Relaxed structures: NaYTl2Cl6

One point defect at a time was put into NaYTl2Cl6: Y vacancy; Tl-on-Y antisite. The perfect cell has 40 atoms. Its lattice was held, and the atoms relaxed.

A neutral Y vacancy in NaYTl2Cl6 (R-3), 40-atom cell, spin-polarized, relaxed in HSE06:
{"group": "R3", "cell": {"a": 15.198, "c": 18.158}, "sites": [["Cl", "9b", 0.019, 0.8583, 0.7559], ["Cl", "9b", 0.031, 0.8606, 0.4112], ["Cl", "9b", 0.0379, 0.6698, 0.8941], ["Cl", "9b", 0.0505, 0.3678, 0.4331], ["Cl", "9b", 0.0567, 0.1909, 0.9368], ["Cl", "9b", 0.1398, 0.464, 0.9083], ["Cl", "9b", 0.1546, 0.0376, 0.597], ["Cl", "9b", 0.1929, 0.7378, 0.7309], ["Na", "3a", 0, 0, 0.9972], ["Na", "9b", 0.0045, 0.5015, 0.9935], ["Tl", "3a", 0, 0, 0.3506], ["Tl", "3a", 0, 0, 0.6752], ["Tl", "9b", 0.0004, 0.4956, 0.2416], ["Tl", "9b", 0.0195, 0.5108, 0.7594], ["Y", "9b", 0.0091, 0.4966, 0.5001]]}

A neutral Y vacancy in NaYTl2Cl6 (R-3), 40-atom cell, spin-polarized, relaxed in PBEsol:
{"group": "R3", "cell": {"a": 15.011, "c": 17.748}, "sites": [["Cl", "9b", 0.0129, 0.8547, 0.7647], ["Cl", "9b", 0.0338, 0.8634, 0.4159], ["Cl", "9b", 0.0381, 0.6672, 0.8974], ["Cl", "9b", 0.0445, 0.366, 0.4322], ["Cl", "9b", 0.0539, 0.2006, 0.9414], ["Cl", "9b", 0.1541, 0.4797, 0.9048], ["Cl", "9b", 0.1547, 0.0333, 0.5989], ["Cl", "9b", 0.1799, 0.7325, 0.7239], ["Na", "3a", 0, 0, 0.9911], ["Na", "9b", 0.0063, 0.5012, 0.9943], ["Tl", "3a", 0, 0, 0.3422], ["Tl", "3a", 0, 0, 0.6806], ["Tl", "9b", 0.0023, 0.498, 0.233], ["Tl", "9b", 0.0133, 0.5119, 0.7619], ["Y", "9b", 0.0047, 0.4961, 0.5004]]}

A neutral Y vacancy in NaYTl2Cl6 (R-3), 40-atom cell, spin-polarized, relaxed in r2SCAN:
{"group": "R3", "cell": {"a": 15.077, "c": 17.812}, "sites": [["Cl", "9b", 0.0148, 0.8525, 0.754], ["Cl", "9b", 0.0357, 0.6672, 0.8988], ["Cl", "9b", 0.0383, 0.8668, 0.4156], ["Cl", "9b", 0.0488, 0.3711, 0.4286], ["Cl", "9b", 0.0549, 0.1904, 0.9374], ["Cl", "9b", 0.143, 0.4669, 0.9115], ["Cl", "9b", 0.1565, 0.0399, 0.5904], ["Cl", "9b", 0.1887, 0.7304, 0.7308], ["Na", "3a", 0, 0, 0.0036], ["Na", "9b", 0.0008, 0.5026, 0.9955], ["Tl", "3a", 0, 0, 0.3445], ["Tl", "3a", 0, 0, 0.6717], ["Tl", "9b", 0.0016, 0.4945, 0.2412], ["Tl", "9b", 0.0082, 0.505, 0.7583], ["Y", "9b", 0.0072, 0.4982, 0.5008]]}

A neutral Tl-on-Y antisite in NaYTl2Cl6 (R-3), 40-atom cell, relaxed in HSE06:
{"group": "R-3", "cell": {"a": 15.198, "c": 18.158}, "sites": [["Cl", "18f", 0.0038, 0.7884, 0.7547], ["Cl", "18f", 0.0138, 0.29, 0.7437], ["Cl", "18f", 0.0407, 0.8863, 0.4166], ["Cl", "18f", 0.0484, 0.179, 0.9194], ["Na", "3a", 0, 0, 0], ["Na", "9e", 0, 0.5, 0], ["Tl", "3b", 0, 0, 0.5], ["Tl", "6c", 0, 0, 0.2713], ["Tl", "18f", 0.0003, 0.5033, 0.2641], ["Y", "9d", 0, 0.5, 0.5]]}

A neutral Tl-on-Y antisite in NaYTl2Cl6 (R-3), 40-atom cell, relaxed in PBEsol:
{"group": "R-3", "cell": {"a": 15.011, "c": 17.748}, "sites": [["Cl", "18f", 0.0027, 0.7911, 0.7551], ["Cl", "18f", 0.0157, 0.2919, 0.7404], ["Cl", "18f", 0.0362, 0.8819, 0.4142], ["Cl", "18f", 0.0447, 0.1807, 0.9217], ["Na", "3a", 0, 0, 0], ["Na", "9e", 0, 0.5, 0], ["Tl", "3b", 0, 0, 0.5], ["Tl", "6c", 0, 0, 0.2748], ["Tl", "18f", 0.0008, 0.5062, 0.2687], ["Y", "9d", 0, 0.5, 0.5]]}

A neutral Tl-on-Y antisite in NaYTl2Cl6 (R-3), 40-atom cell, relaxed in r2SCAN:
{"group": "R-3", "cell": {"a": 15.077, "c": 17.812}, "sites": [["Cl", "18f", 0.0006, 0.2134, 0.2432], ["Cl", "18f", 0.0139, 0.2896, 0.7409], ["Cl", "18f", 0.0441, 0.8867, 0.4157], ["Cl", "18f", 0.0451, 0.1775, 0.92], ["Na", "3a", 0, 0, 0], ["Na", "9e", 0, 0.5, 0], ["Tl", "3b", 0, 0, 0.5], ["Tl", "6c", 0, 0, 0.2662], ["Tl", "18f", 0.0021, 0.5052, 0.2584], ["Y", "9d", 0, 0.5, 0.5]]}
